Relaxed structures: amorphous Ge18S58Se24

A learned potential made each cell by melting and quenching, and DFT then relaxed it at 0 K.

A cell of the glass, with its volume free (Ge18S58Se24), relaxed in r2SCAN+rVV10:
100
Lattice="14.055 0 0 0 14.055 0 0 0 14.055" pbc="T T T"
Se 11.192 3.966 0.394
S 7.642 5.42 0.382
S 4.018 10.991 0.489
Ge 4.657 8.831 0.638
S 0.976 4.453 0.653
Ge 13.01 5.428 0.764
S 2.856 7.526 0.809
S 8.215 2.241 0.986
S 0.134 0.508 1.243
S 1.747 13.351 1.251
S 10.44 13.474 1.31
Se 9.739 8.89 1.644
Ge 7.644 9.97 1.638
Se 13.573 9.513 1.656
Se 7.818 4.109 2.135
Ge 9.893 1.417 2.186
S 11.536 2.915 2.361
S 5.983 8.665 2.407
Ge 1.542 4.353 2.813
S 12.986 6.488 2.769
S 7.434 11.761 2.957
Ge 9.461 12.66 3.166
Se 3.681 5.337 3.298
Se 0.174 11.006 3.35
S 1.718 2.217 3.463
S 2.254 10.328 3.81
S 5.636 2.139 3.873
S 13.832 5.105 4.022
Se 9.998 9.263 3.951
S 10.988 11.225 4.012
Se 9.099 0.668 4.285
S 6.815 6.279 4.615
S 5.232 0.47 4.934
Ge 4.186 3.602 4.864
Se 10.193 5.643 4.985
S 12.389 1.909 5.316
S 1.474 13.486 5.315
S 12.202 13.91 5.296
S 2.201 2.729 5.425
S 2.137 9.187 5.502
Se 8.156 4.809 5.674
S 5.598 7.296 5.934
S 8.572 11.725 6.309
S 3.031 12.702 6.372
Se 12.222 8.351 6.484
S 6.448 0.578 6.676
Se 10.177 7.303 6.727
S 6.556 8.852 6.754
Ge 13.837 13.471 6.781
S 5.152 4.021 6.884
Ge 2.067 10.819 7.088
Se 6.681 12.543 7.232
Ge 11.86 2.073 7.485
Se 13.875 11.318 7.731
S 9.976 11.764 7.796
S 9.926 1.027 7.862
S 11.699 4.182 8.118
Se 13.637 7.372 8.105
Se 3.424 3.735 8.173
Se 2.504 5.94 8.305
S 13.556 0.937 8.441
S 7.18 8.018 8.627
S 10.037 9.919 8.698
S 3.342 10.115 8.77
S 2.643 0.67 9.074
S 8.151 3.739 9.112
S 4.404 13.772 9.5
Se 8.017 9.72 9.658
Ge 10.293 3.934 9.864
Ge 10.232 0.479 10.012
S 12.935 8.213 10.045
Ge 3.559 11.837 10.208
S 7.048 4.795 10.415
Se 11.982 12.951 10.451
Se 8.103 13.618 10.478
Ge 1.828 5.834 10.579
S 2.217 1.743 10.77
S 13.947 4.698 10.869
S 5.366 10.944 11.13
S 10.897 2.246 11.2
S 10.382 5.734 11.179
S 1.595 12.146 11.218
Ge 12.541 6.359 11.293
S 1.855 7.889 11.425
S 3.352 4.891 11.916
S 6.798 3.359 11.991
S 10.884 11.862 12.142
Ge 1.587 0.114 12.216
S 12.058 10.272 12.499
Ge 3.411 6.97 12.746
Se 5.567 7.912 12.712
Se 8.218 13.811 12.869
Se 13.452 0.239 13.173
Ge 5.676 11.657 13.228
S 12.761 7.145 13.401
S 6.099 13.874 13.366
S 6.061 4.496 13.461
S 7.566 10.476 13.521
Se 13.939 10.63 13.669
S 2.989 0.308 13.979

A cell of the glass, with its volume free (Ge18S58Se24), relaxed in r2SCAN+rVV10:
100
Lattice="14.039 0 0 0 14.039 0 0 0 14.039" pbc="T T T"
S 4.934 5.812 0
Ge 12.441 6.917 0.216
S 11.368 2.197 0.337
S 4.062 9.271 0.481
Ge 1.88 2.004 0.552
Ge 3.186 4.658 0.706
Ge 13.866 13.979 1.021
S 2.429 10.291 1.246
Ge 8.481 12.781 1.319
S 13.208 8.712 1.366
S 3.801 2.628 1.49
Se 8.457 1.127 1.631
S 12.273 5.332 1.831
Ge 9.36 6.724 1.769
S 8.054 4.903 1.911
S 0.271 1.838 2.11
S 2.058 5.893 2.194
S 8.005 8.446 2.266
S 10.222 11.705 2.272
S 0.112 12.121 2.302
Se 5.524 13.959 2.313
S 6.754 12.075 2.545
Se 3.364 13.124 2.679
S 11.193 6.526 3.119
Se 3.691 6.881 3.286
S 11.741 0.183 3.865
Se 7.361 5.166 3.997
S 10.325 12.748 4.031
Ge 7.464 7.579 4.223
Ge 13.575 12.96 4.272
S 1.857 9.951 4.387
S 0.48 8.64 4.548
S 12.615 9.656 4.785
Ge 3.085 14.025 4.861
S 4.064 1.994 4.98
Se 4.15 5.409 5.079
S 5.885 8.791 5.23
S 0.914 0.266 5.399
Se 7.592 0.71 5.678
Se 9.342 7.443 5.684
S 13.098 11.316 5.781
S 7.707 12.577 6.146
S 11.498 2.644 6.219
S 1.289 3.448 6.251
Ge 5.35 0.988 6.489
S 4.214 13.102 6.593
S 3.268 6.245 6.848
Se 9.865 3.924 6.93
S 8.976 9.254 6.907
Se 1.119 5.41 6.998
S 11.507 0.889 7.289
S 12.097 6.762 7.32
Ge 6.884 8.537 7.254
S 6.866 6.368 7.824
S 1.566 2.043 7.926
S 7.084 12.372 8.055
S 5.843 2.199 8.317
Se 1.879 9.109 8.36
S 1.343 12.497 8.367
Ge 11.229 5.041 8.545
S 12.468 8.345 8.565
Se 10.254 11.784 9.046
S 13.45 12.62 9.032
Se 5.72 9.41 9.118
S 12.937 3.733 9.196
Ge 11.968 1.724 9.336
S 8.569 13.106 9.309
S 2.21 3.176 9.458
S 0.244 8.102 9.482
S 2.23 11.002 9.452
Ge 5.785 7.096 9.65
Ge 4.233 2.237 9.875
Se 3.69 6.127 10.222
S 9.93 1.915 10.299
Se 10.135 5.795 10.467
S 9.695 10.088 10.477
Se 13.318 0.181 10.571
Se 3.464 0.091 10.678
S 11.394 9.511 11.315
S 6.925 6.437 11.444
S 5.841 12.058 11.445
Ge 10.277 3.677 11.604
S 5.238 3.009 11.739
Ge 5.099 5.236 11.899
S 4.817 13.696 12.336
S 13.464 6.684 12.355
Se 1.671 7.721 12.624
S 3.75 9.151 12.564
Se 12.327 3.439 12.815
S 13.939 11.174 12.824
S 6.752 11.122 12.938
S 8.575 3.778 13.119
Se 11.798 10.877 13.098
Se 1.594 3.898 13.175
S 8.609 12.056 13.227
Se 7.639 1.846 13.529
S 1.567 0.019 13.631
Se 10.127 7.224 13.661
Se 11.762 0.104 13.892
Ge 0.743 9.398 14.002

A cell of the glass, with its volume free (Ge18S58Se24), relaxed in r2SCAN+rVV10:
100
Lattice="14.0764 0 0 0 14.0764 0 0 0 14.0764" pbc="T T T"
S 5.351 7.438 0.14
S 3.862 0.814 0.213
S 2.344 11.589 0.214
Se 4.438 10.81 0.544
Ge 13.502 8.709 0.587
S 12.44 6.83 1.163
Ge 11.207 11.251 1.173
S 8.965 11.592 1.287
S 12.417 13.129 1.318
S 9.409 4.334 1.608
Se 8.311 7.995 1.612
Ge 7.591 5.695 1.695
S 2.926 4.862 2.347
Se 4.072 9.594 2.494
Se 13.899 10.048 2.525
S 12.786 2.417 2.787
S 11.736 10.118 3.028
S 2.311 3.135 3.19
Se 8.59 10.717 3.284
S 5.739 13.827 3.391
S 9.535 3.525 3.48
S 7.03 1.352 3.603
Se 6.428 5.134 3.695
Se 1.461 7.624 3.683
Se 0.149 3.619 3.8
S 1.935 0.051 3.874
S 3.175 6.197 3.893
S 12.162 0.793 4.103
S 3.845 10.997 4.197
S 10.793 4.804 4.501
S 8.827 12.38 4.744
Se 13.654 6.891 4.814
Se 6.682 7.109 4.909
S 8.864 7.432 4.903
S 0.818 12.79 4.964
Ge 6.647 12.658 5.092
Se 3.472 0.491 5.405
S 5.475 10.761 5.412
Ge 6.949 1.772 5.842
S 9.732 5.848 5.899
S 12.462 1.377 5.995
S 12.189 11.414 6.055
Se 10.573 9.915 6.295
Ge 0.263 0.202 6.568
S 8.921 2.505 6.646
S 5.401 3.256 6.578
S 2.069 1.511 6.848
S 0.095 7.768 6.844
S 6.425 13.953 6.897
Se 2.532 4.91 7.458
S 4.244 8.052 7.54
S 6.687 4.52 7.629
S 12.669 6.975 7.946
Ge 11.344 8.791 8.219
Ge 12.22 12.089 8.175
S 8.029 3.207 8.386
Se 6.856 10.714 8.399
S 10.296 13.176 8.446
S 14.028 13.328 8.568
S 2.97 11.148 8.806
Ge 3.02 6.752 8.877
Ge 4.735 9.756 8.905
S 9.517 7.762 9.01
S 3.709 12.953 9.43
Ge 3.101 3.823 9.505
S 12.458 10.272 9.47
S 14.005 4.665 9.831
S 1.448 8.057 9.812
Ge 8.033 9.231 9.847
S 4.478 2.062 9.913
S 11.194 2.112 10.179
Ge 10.398 0.034 10.468
S 1.177 3.222 10.545
S 3.989 5.6 10.538
S 6.637 7.638 10.564
S 8.185 14.015 10.92
Ge 0.397 6.504 11.049
Se 4.936 8.926 11.129
Se 9.29 10.494 11.42
Se 4.655 12.7 11.41
S 9.421 4.714 11.513
S 12.494 7.466 11.487
S 11.736 12.849 11.736
Se 1.111 14.028 11.664
S 5.136 2.685 11.759
Ge 10.815 3.079 12.169
Se 8.075 12.287 12.291
S 9.55 6.117 13.014
Ge 2.93 13.298 12.969
S 12.577 4.108 13.083
Se 0.065 1.342 13.231
S 3.633 2.502 13.154
Se 1.428 6.161 13.192
Ge 11.804 6.188 13.199
Se 11.974 10.006 13.379
Ge 12.096 0.127 13.486
S 1.424 8.307 13.649
Se 10.187 1.486 13.816
Se 6.174 5.403 13.863
S 6.992 8.592 13.968

A cell of the glass, with its volume free (Ge18S58Se24), relaxed in r2SCAN+rVV10:
100
Lattice="14.1153 0 0 0 14.1153 0 0 0 14.1153" pbc="T T T"
S 8.302 8.242 0.097
S 2.378 0.816 0.448
S 9.927 4.896 0.382
Ge 11.344 13.031 0.528
S 0.588 4.081 0.696
S 2.922 7.508 0.696
Ge 4.493 9.178 0.664
S 3.337 11.124 0.685
Ge 0.374 14.102 0.844
Se 9.519 0.324 1.067
Se 13.574 5.945 1.084
S 8.153 12.704 1.347
S 6.951 2.612 1.767
Ge 6.231 4.72 1.921
Se 0.303 11.996 1.871
Ge 7.568 8.09 2.216
S 10.846 8.522 2.398
S 0.701 8.998 2.405
Se 3.922 4.73 2.497
S 12.339 12.46 2.485
Se 13.274 1.484 2.566
Se 0.912 3.168 2.634
S 2.309 7.589 2.623
S 5.685 9.272 2.557
S 10.013 3.081 3.088
S 7.563 6.048 3.156
S 9.152 9.3 3.297
S 4.455 0.845 3.567
Ge 6.425 1.909 3.822
S 11.346 4.475 3.797
Se 12.108 7.579 3.939
S 13.815 9.053 4.137
S 7.98 0.459 4.487
Ge 4.109 3.963 4.726
S 13.265 1.104 4.833
Ge 9.72 1.811 4.9
Se 3.189 1.769 5.14
S 6.268 3.619 5.214
Se 11.411 0.119 5.332
S 2.037 11.307 5.353
Se 4.184 11.594 5.652
S 6.917 9.532 5.849
S 7.397 11.51 5.769
Ge 10.605 4.915 5.883
Se 3.282 5.566 6.224
S 9.569 6.878 6.272
S 9.321 3.216 6.584
Se 4.812 9.514 6.672
S 12.631 4.844 6.822
S 6.45 0.743 7.525
Se 13.273 11.726 7.496
S 6.412 6.372 7.642
Ge 1.486 11.083 7.554
S 3.913 4.226 7.896
Ge 8.115 11.987 7.864
S 8.337 0.107 8.038
S 10.198 11.224 7.989
S 2.449 2.849 8.131
Se 8.641 6.468 8.209
S 1.996 9.201 8.416
S 12.297 5.719 8.642
Se 13.893 7.406 8.581
S 2.524 12.772 8.631
S 0.937 3.974 9.009
S 5.243 0.299 9.111
S 5.509 7.469 9.094
S 13.099 13.203 9.162
S 6.784 3.512 9.601
S 12.576 8.942 9.559
S 6.943 11.222 9.65
S 10.348 3.179 9.87
Se 10.355 11.437 10.2
Ge 0.981 13.042 10.17
Se 8.562 9.965 10.549
Ge 5.973 1.739 10.686
S 4.861 6.319 10.692
Se 2.644 6.535 10.706
S 1.735 4.525 10.793
Se 11.147 7.848 10.762
S 1.223 0.982 11.04
Ge 8.509 3.834 10.963
S 8.496 6.067 11.391
S 3.87 9.534 11.537
Se 11.651 2.792 11.592
S 7.726 0.837 11.773
S 12.746 4.649 11.921
Se 0.785 11.462 11.961
S 4.286 13.083 11.956
Se 4.413 2.564 12.294
Ge 2.976 0.704 12.379
Ge 3.05 11.317 12.571
Se 5.715 9.207 12.742
S 8.227 2.552 12.783
S 11.639 7.947 12.984
S 12.838 0.117 13.451
Se 8.371 11.75 13.512
Ge 11.801 5.809 13.585
Ge 8.273 6.099 13.599
S 10.532 11.17 13.67
S 6.175 5.391 13.926

A cell of the glass, with its volume free (Ge18S58Se24), relaxed in r2SCAN+rVV10:
100
Lattice="14.2748 0 0 0 14.2748 0 0 0 14.2748" pbc="T T T"
S 11.27 7.987 0.54
Ge 7.25 13.965 0.824
Se 1.986 1.963 0.927
Ge 4.53 6.561 1.043
Se 7.633 2.027 1.105
S 5.929 4.826 1.136
S 13.292 13.676 1.079
Ge 1.247 14.021 1.313
Ge 1.064 7.28 1.464
S 8.959 12.732 1.58
Se 2.195 9.356 1.651
S 5.218 13.493 1.705
Se 2.56 5.522 1.844
S 9.587 1.921 2.096
S 9.117 5.877 2.074
S 5.735 7.952 2.336
Ge 6.963 6.085 2.658
Ge 11.947 7.804 2.675
S 12.594 0.34 2.781
S 13.822 6.622 2.954
Ge 2.665 1.634 3.18
S 1.897 13.808 3.431
S 12.2 9.908 3.471
Se 4.971 1.909 3.593
Ge 9.57 13.411 3.634
Se 10.327 6.47 3.849
S 9.169 1.318 4.009
S 11.81 13.148 3.974
Se 3.481 10.763 4.333
Se 14.129 9.934 4.425
S 6.846 11.472 4.399
S 1.859 3.111 4.651
S 4.598 5.588 4.668
S 6.646 5.4 4.788
Ge 4.029 3.443 5.121
S 8.744 11.876 5.078
S 2.99 8.876 5.382
S 3.575 12.186 6.009
Ge 5.775 12.455 6.134
S 6.233 0.376 6.288
Se 8.509 8.118 6.408
S 12.182 7.86 6.49
S 13.655 9.17 6.587
Se 10.427 9.358 6.624
Se 4.755 8.556 6.699
S 13.578 3.41 6.868
S 12.869 1.503 7.036
S 9.712 0.005 7.251
S 10.56 4.347 7.267
Se 4.576 3.269 7.418
S 1.958 0.269 7.63
Se 3.208 5.231 7.7
Ge 7.582 13.918 7.895
S 6.804 11.847 8.045
S 12.435 4.565 8.125
S 7.385 8.377 8.324
Ge 14.2 0.455 8.518
S 13.282 12.683 8.48
S 9.341 3.582 8.699
S 3.918 8.342 8.75
Ge 9.644 1.352 9.022
S 1.584 4.874 9.129
Se 3.212 0.963 9.376
S 7.233 6.638 9.402
S 10.008 11.637 9.587
S 7.591 0.802 9.787
S 10.576 7.409 9.855
S 4.55 9.839 9.961
Ge 11.731 12.964 10.054
S 11.224 0.833 10.5
Se 2.855 11.141 10.546
S 0.192 1.3 10.597
S 2.275 5.622 10.913
S 1.897 0.213 10.976
Se 4.726 3.093 10.986
Ge 8.653 7.28 11.019
S 11.706 8.613 11.077
Ge 10.211 10.283 11.367
S 11.403 3.782 11.613
S 8.231 9.363 11.772
Se 1.638 9.639 11.879
S 12.736 12.22 11.925
Se 8.131 3.864 11.954
Se 2.769 3.841 12.099
Se 12.665 5.461 12.142
S 5.251 13.971 12.492
S 6.263 2.95 12.577
S 7.142 13.291 12.941
Se 8.428 5.995 12.971
Se 10.947 11.707 13.129
S 4.119 7.274 13.253
S 11.02 3.019 13.505
S 0.214 7.463 13.65
Ge 3.152 9.258 13.71
Se 5.131 10.519 13.716
S 13.012 2.534 13.791
S 13.859 4.363 13.811
S 2.066 12.593 14.066
Ge 4.301 12.694 14.087
Se 13.064 9.095 14.163

A cell of the glass, with its volume free (Ge18S58Se24), relaxed in r2SCAN+rVV10:
100
Lattice="14.2639 0 0 0 14.2639 0 0 0 14.2639" pbc="T T T"
S 8.886 6.237 0.506
S 3.952 9.124 0.472
S 9.033 10.03 0.649
S 0.089 0.461 0.785
Se 10.196 13.213 0.848
Se 13.775 11.082 1.004
S 0.656 4.03 1.073
Se 3.158 12.737 1.114
Se 8.293 0.218 1.396
S 11.236 2.765 1.5
S 3.677 5.435 1.608
S 12.277 6.489 1.588
S 5.51 6.18 1.987
Se 0.179 9.102 2.04
S 9.89 11.326 1.958
Ge 1.681 14.201 2.253
Ge 4.851 8.297 2.384
Ge 9.463 1.884 2.571
S 12.566 8.145 2.725
S 13.224 12.369 2.721
Ge 1.143 3.288 3.133
S 8.007 3.496 3.08
S 6.526 9.608 3.11
Se 2.948 1.75 3.197
Ge 11.906 2.784 3.638
S 8.689 6.975 3.678
S 5.782 13.126 3.683
S 3.116 10.494 3.793
S 0.63 12.888 3.768
S 3.214 8.444 3.935
S 13.89 2.021 4.166
Ge 9.243 4.893 4.312
Se 1.402 5.307 4.315
Ge 5.25 11.028 4.285
S 10.521 1.219 4.427
S 11.462 4.742 4.603
Se 9.301 12.255 5.159
Ge 7.033 12.914 5.533
S 4.774 4.051 5.754
Ge 7.957 7.122 5.786
S 5.818 7.707 5.993
Se 11.033 8.516 6.141
Se 2.695 13.745 6.145
Ge 2.61 4.464 6.172
S 8.362 5.003 6.372
S 5.916 11.185 6.427
Se 7.153 0.661 6.767
S 8.968 8.791 6.861
Ge 5.029 5.897 6.999
Se 1.558 2.64 7.309
S 9.674 12.101 7.332
S 3.223 1.17 7.405
Se 2.143 10.473 7.407
S 2.873 6.289 7.453
S 1.354 12.491 7.478
S 14.025 7.251 8.106
Ge 8.946 14.086 8.09
Ge 11.794 7.636 8.205
S 10.454 1.509 8.251
Se 6.463 3.497 8.915
S 6.247 5.645 8.877
S 10.787 5.755 8.909
S 3.553 10.197 9.118
Se 13.284 14.106 9.366
S 12.676 12.017 9.623
Se 13.476 4.28 9.672
S 4.471 3.005 9.867
S 14.203 6.395 9.942
S 11.125 8.934 9.917
S 11.481 1.016 9.951
S 7.908 13.709 10.05
S 4.336 13.869 10.181
S 2.68 8.876 10.394
Se 0.882 2.836 10.484
Ge 10.464 6.978 10.758
S 5.122 1.343 10.869
S 8.08 10.56 11.054
S 8.943 12.372 11.224
S 8.318 7.06 11.305
Se 2.53 13.514 11.443
S 13.023 11.634 11.657
S 13.844 9.791 11.815
Se 5.954 10.74 11.808
Se 8.389 2.023 12.131
Se 1.779 9.835 12.169
S 14.008 2.24 12.307
S 9.84 3.699 12.312
S 11.775 6.181 12.394
Ge 8.377 5.375 12.776
S 6.314 4.556 12.918
S 5.895 13.818 13.293
S 4.578 7.626 13.472
Ge 3.641 14.116 13.497
Se 10.715 9.385 13.622
Se 3.135 6.037 13.672
S 6.06 11.819 13.714
S 3.286 2.067 13.787
Se 6.982 2.671 13.886
Ge 1.079 2.196 14.086
Ge 10.857 7.106 14.214
